Relaxed surfaces of CsSb3Si27 (P-31m)

Miller indices refer to the conventional cell with roughly a = 6.7 Å, c = 36.2 Å. A slab's termination, or an adsorbate's site, needn't be the most stable one. Unless it was free, the lattice is the bulk crystal's, which may come from another functional.

A (0001) slab (2 Cs, 6 Sb and 54 Si atoms), relaxed in r2SCAN with the first 48 atoms held:
62
Lattice="6.7249 0 0 -3.3625 5.824 0 0 0 49.4369" pbc="T T F"
Si 4.476 0 12.643
Si 1.125 1.948 12.643
Si -2.238 3.876 12.643
Si 4.487 0 14.995
Si 1.119 1.938 14.995
Si -2.243 3.886 14.995
Si 3.362 1.941 15.75
Si 0 3.883 15.75
Si 0 0 15.757
Si 0 0 18.114
Si 3.362 1.941 18.109
Si 0 3.883 18.109
Si 2.242 0 18.877
Si -1.121 1.942 18.877
Si 2.241 3.882 18.877
Si 2.242 0 21.236
Si -1.121 1.942 21.236
Si 2.241 3.882 21.236
Si 4.484 0 22.007
Si 1.121 1.941 22.007
Si -2.242 3.883 22.007
Si 4.483 0 24.365
Si 1.121 1.941 24.365
Si -2.242 3.883 24.365
Si 0 0 25.138
Si 3.362 1.941 25.138
Si 0 3.883 25.138
Si 0 0 27.496
Si 3.362 1.941 27.496
Si 0 3.883 27.496
Si 2.242 0 28.269
Si -1.121 1.941 28.269
Si 2.242 3.883 28.269
Si 2.241 0 30.628
Si -1.121 1.941 30.628
Si 2.242 3.883 30.628
Si 4.483 0 31.399
Si 1.121 1.942 31.399
Si -2.241 3.882 31.399
Si 4.483 0 33.757
Si 1.121 1.942 33.757
Si -2.241 3.882 33.757
Si 0 0 34.52
Si 3.362 1.941 34.526
Si 0 3.883 34.526
Si 0 0 36.877
Si 3.362 1.941 36.885
Si 0 3.883 36.885
Cs 3.362 1.941 8.171
Cs 0 3.883 8.171
Sb 2.235 0 11.385
Sb -1.117 1.935 11.385
Sb 2.245 3.889 11.385
Si 2.24 0 37.651
Si -1.12 1.94 37.651
Si 2.242 3.884 37.651
Si 2.241 0 39.99
Si -1.12 1.941 39.99
Si 2.242 3.883 39.99
Sb 4.483 0 41.234
Sb 1.121 1.942 41.234
Sb -2.241 3.882 41.234
